MgIn2Si2 (P4mm)

MgIn2Si2 was derived from CaIn2Si2 (P4mm; itself a randomly generated crystal) by replacing Ca by Mg.

How was it computed?
Structure relaxed by PBEsol in the program VASP. Relaxed separately: the machine-learned potential PET-OMat-S.

Computing times, on virtual CPUs of a shared server
Method | k-points | One run
PBEsol (VASP) | 8×8×5 | 50 s on 1 CPU
TPSS (VASP) | 8×8×5 | 3.5 min on 1 CPU
PET-OMat-S | n/a | under 1 s on 1 CPU
One run is the wall time to compute the 5-atom cell from scratch, at fixed geometry with those k-points, plus any analysis of its bands, orbitals and charges, which differs between methods.

A machine-learned potential finds that this structure, once disturbed, distorts and gains at least 139 meV per atom. The density of states is a broadened average over interpolated bands, and can be 20% or more from the value at the Fermi level itself.

Where are the atoms?
The crystal is tetragonal, P4mm (No. 99), with a = 4.302 Å, c = 6.718 Å. Its sites are Si 1b (1/2, 1/2, 0.819), 1a (0, 0, 0.346); Mg 1b (1/2, 1/2, 0.430); In 2c (0, 1/2, 0.060).

What does the calculation predict?
Property | Method and value
Formation energy (eV/atom) | PBEsol gives 0.353, PET-OMat-S gives 0.358
Volume per atom (Å³) | PBEsol gives 24.86, PET-OMat-S gives 25.93
Density of states at E_F (states/eV per atom) | PBEsol gives 0.34

It has no band gap in PBEsol.

What is known of its stability?
At 0 K, PET-OMat-S finds it unstable, with imaginary vibration at the zone centre (down to 28i cm⁻¹). In PBEsol it is unstable against its elements.